Relaxed structures: P-3m1 HfSe2(0001) on P63mc ZnS(0001)A

4 cells of HfSe2(0001) on 4 of ZnS(0001)A, with [1-210] along [11-20]; the film is strained by +1.1% and +1.1% in the plane and −0.9% along its normal. The learned potential PET-MAD placed the film on the substrate, for up to three pairs of terminations. DFT then relaxed up to 6 Å on each side of the interface, with the rest of the substrate held and the rest of the film rigid, and the same atoms of each slab alone.

The interface (16 Hf, 32 S, 32 Se and 32 Zn atoms), relaxed in r2SCAN+rVV10:
112
Lattice="7.5918 0 0 -3.7959 6.5747 0 0 0 60.48" pbc="T T F"
S 3.794 2.159 6.72
S -1.864 5.505 6.722
S 1.863 5.505 6.722
Zn 3.795 0.009 7.599
Zn 2.279 3.515 7.655
Zn 5.309 3.516 7.653
Zn 3.794 6.139 7.654
S -0.002 0.02 9.918
S 3.795 0.003 9.945
S -1.886 3.282 9.918
S 1.881 3.282 9.918
Zn 1.915 1.089 10.703
Zn 5.675 1.089 10.702
Zn -0.002 4.406 10.702
Zn 3.793 4.386 10.715
S 1.898 1.096 13.035
S 5.694 1.096 13.035
S 0 4.383 13.035
S 3.796 4.383 13.035
Zn 0 0 13.815
Zn 3.796 0 13.815
Zn -1.898 3.287 13.815
Zn 1.898 3.287 13.815
S 0 0 16.138
S 3.796 0 16.138
S -1.898 3.287 16.138
S 1.898 3.287 16.138
Zn 0 2.192 16.917
Zn 3.796 2.192 16.917
Zn -1.898 5.479 16.917
Zn 1.898 5.479 16.917
S 0 2.192 19.248
S 3.796 2.192 19.248
S -1.898 5.479 19.248
S 1.898 5.479 19.248
Zn 0 0 20.027
Zn 3.796 0 20.027
Zn -1.898 3.287 20.027
Zn 1.898 3.287 20.027
S 0 0 22.35
S 3.796 0 22.35
S -1.898 3.287 22.35
S 1.898 3.287 22.35
Zn 1.898 1.096 23.129
Zn 5.694 1.096 23.129
Zn 0 4.383 23.129
Zn 3.796 4.383 23.129
S 1.931 1.159 25.435
S 3.759 4.325 25.435
S 5.688 1.1 25.465
S -0.007 4.389 25.493
Zn -3.745 6.547 26.028
Zn 3.772 0.012 26.254
Zn 5.672 3.304 26.254
Zn 1.868 3.306 26.376
S -3.656 6.495 28.287
S 3.746 0.026 28.593
S 5.648 3.32 28.593
S 1.838 3.324 28.756
Zn -0.088 2.055 29.279
Zn 1.974 5.627 29.279
Zn 3.794 2.195 29.436
Zn -1.903 5.484 29.373
S 6.289 0.755 30.77
Se 3.712 2.243 32.066
Se -1.904 5.485 32.113
Se 0.26 2.473 32.345
Se 1.787 5.118 32.345
Hf 5.838 1.015 33.202
Hf 1.951 1.052 33.751
Hf 3.862 4.363 33.751
Hf 0.099 4.329 34.158
Se 7.569 0.016 35.122
Se 3.938 0.136 35.18
Se 5.65 3.1 35.181
Se 2.051 3.202 35.43
Se 1.963 1.069 38.48
Se 5.759 1.069 38.48
Se 0.065 4.357 38.48
Se 3.861 4.357 38.48
Hf -1.833 3.261 40.016
Hf 1.963 3.261 40.016
Hf -3.731 6.548 40.016
Hf 0.065 6.548 40.016
Se 0.065 2.165 41.552
Se 3.861 2.165 41.552
Se -1.833 5.452 41.552
Se 1.963 5.452 41.552
Se 1.963 1.069 44.615
Se 5.759 1.069 44.615
Se 0.065 4.357 44.615
Se 3.861 4.357 44.615
Hf -1.833 3.261 46.151
Hf 1.963 3.261 46.151
Hf -3.731 6.548 46.151
Hf 0.065 6.548 46.151
Se 0.065 2.165 47.687
Se 3.861 2.165 47.687
Se -1.833 5.452 47.687
Se 1.963 5.452 47.687
Se 1.961 1.067 50.786
Se 5.757 1.067 50.786
Se 0.063 4.355 50.786
Se 3.859 4.355 50.786
Hf -1.829 3.253 52.319
Hf 1.967 3.253 52.319
Hf -3.727 6.54 52.319
Hf 0.069 6.54 52.319
Se 0.066 2.164 53.854
Se 3.862 2.164 53.854
Se -1.832 5.451 53.854
Se 1.963 5.451 53.854

The strained slab of P-3m1 HfSe2(0001) alone (16 Hf and 32 Se atoms), relaxed in r2SCAN+rVV10:
48
Lattice="7.5918 0 0 -3.7959 6.5747 0 0 0 34.56" pbc="T T F"
Se 1.932 1.099 6.498
Se 5.727 1.099 6.498
Se 0.034 4.386 6.498
Se 3.83 4.387 6.498
Hf 0.033 0.002 8.038
Hf 3.829 0.003 8.037
Hf -1.865 3.29 8.038
Hf 1.931 3.29 8.038
Se 0.034 2.196 9.578
Se 3.83 2.195 9.577
Se -1.864 5.483 9.578
Se 1.931 5.483 9.578
Se 1.937 1.102 12.68
Se 5.733 1.102 12.68
Se 0.039 4.39 12.68
Se 3.835 4.39 12.68
Hf 0.039 0.007 14.216
Hf 3.834 0.007 14.216
Hf -1.859 3.294 14.216
Hf 1.937 3.294 14.216
Se 0.039 2.198 15.752
Se 3.835 2.198 15.752
Se -1.859 5.486 15.752
Se 1.937 5.486 15.752
Se 1.937 1.102 18.815
Se 5.733 1.102 18.815
Se 0.039 4.39 18.815
Se 3.835 4.39 18.815
Hf 0.039 0.007 20.351
Hf 3.834 0.007 20.351
Hf -1.859 3.294 20.351
Hf 1.937 3.294 20.351
Se 0.039 2.198 21.887
Se 3.835 2.198 21.887
Se -1.859 5.486 21.887
Se 1.937 5.486 21.887
Se 1.935 1.101 24.986
Se 5.731 1.101 24.986
Se 0.037 4.388 24.986
Se 3.833 4.388 24.986
Hf -1.855 3.286 26.519
Hf 1.94 3.286 26.519
Hf -3.753 6.573 26.519
Hf 0.042 6.573 26.519
Se 0.039 2.197 28.054
Se 3.835 2.197 28.054
Se -1.859 5.484 28.054
Se 1.937 5.484 28.054

The interface (16 Hf, 32 S, 32 Se and 32 Zn atoms), relaxed in r2SCAN+rVV10:
112
Lattice="7.5918 0 0 -3.7959 6.5747 0 0 0 64" pbc="T T F"
S -1.9 3.336 7.753
S -3.764 6.56 7.752
S -0.039 6.561 7.754
Zn -1.901 5.486 8.64
Zn -0.384 1.977 8.682
Zn 4.178 1.977 8.683
Zn 1.894 5.923 8.684
S 0.001 2.197 10.953
S 3.793 2.196 10.954
S -1.899 5.483 10.995
S 1.897 5.48 10.955
Zn -1.899 3.304 11.746
Zn 1.897 3.291 11.731
Zn -3.784 6.572 11.747
Zn -0.013 6.571 11.746
S 0 0 14.07
S 3.796 0 14.07
S -1.898 3.287 14.07
S 1.898 3.287 14.07
Zn 1.898 1.096 14.849
Zn 5.694 1.096 14.849
Zn 0 4.383 14.849
Zn 3.796 4.383 14.849
S 1.898 1.096 17.18
S 5.694 1.096 17.18
S 0 4.383 17.18
S 3.796 4.383 17.18
Zn 0 0 17.959
Zn 3.796 0 17.959
Zn -1.898 3.287 17.959
Zn 1.898 3.287 17.959
S 0 0 20.283
S 3.796 0 20.283
S -1.898 3.287 20.283
S 1.898 3.287 20.283
Zn 0 2.192 21.062
Zn 3.796 2.192 21.062
Zn -1.898 5.479 21.062
Zn 1.898 5.479 21.062
S 0 2.192 23.392
S 3.796 2.192 23.392
S -1.898 5.479 23.392
S 1.898 5.479 23.392
Zn 0 0 24.172
Zn 3.796 0 24.172
Zn -1.898 3.287 24.172
Zn 1.898 3.287 24.172
S -1.889 3.286 26.447
S 0.075 0.037 26.512
S 3.739 0.037 26.513
S 1.907 3.21 26.513
Zn 5.703 1.061 27.157
Zn 0.038 4.398 27.157
Zn 3.776 4.399 27.155
Zn 1.909 1.094 27.641
S 5.713 1.095 29.466
S 0.017 4.381 29.467
S 3.815 4.382 29.463
Zn -1.88 3.286 29.692
S 1.916 1.095 30.109
Zn 1.918 3.539 30.575
Zn 0.24 6.446 30.576
Zn 3.598 6.447 30.576
S 1.92 5.478 31.98
Se 0.183 0.042 34.706
Se 3.957 0.049 34.719
Se -1.725 3.325 34.698
Se 2.075 3.313 34.715
Hf 0.182 2.226 36.247
Hf -1.721 5.523 36.25
Hf 2.071 5.519 36.244
Hf 3.963 2.227 36.257
Se 2.068 1.133 37.803
Se 5.871 1.131 37.783
Se 0.177 4.421 37.781
Se 3.967 4.427 37.784
Se 0.187 0.041 40.884
Se 3.983 0.041 40.884
Se -1.711 3.329 40.884
Se 2.085 3.329 40.884
Hf 0.187 2.233 42.42
Hf 3.983 2.233 42.42
Hf -1.711 5.52 42.42
Hf 2.085 5.52 42.42
Se 2.085 1.137 43.956
Se 5.881 1.137 43.956
Se 0.187 4.425 43.956
Se 3.983 4.425 43.956
Se 0.187 0.041 47.019
Se 3.983 0.041 47.019
Se -1.711 3.329 47.019
Se 2.085 3.329 47.019
Hf 0.187 2.233 48.555
Hf 3.983 2.233 48.555
Hf -1.711 5.52 48.555
Hf 2.085 5.52 48.555
Se 2.085 1.137 50.091
Se 5.881 1.137 50.091
Se 0.187 4.425 50.091
Se 3.983 4.425 50.091
Se 0.185 0.04 53.19
Se 3.981 0.04 53.19
Se -1.713 3.327 53.19
Se 2.083 3.327 53.19
Hf 0.191 2.225 54.723
Hf 3.987 2.225 54.723
Hf -1.707 5.512 54.723
Hf 2.089 5.512 54.723
Se 2.086 1.136 56.258
Se 5.881 1.136 56.258
Se 0.188 4.423 56.258
Se 3.983 4.423 56.258
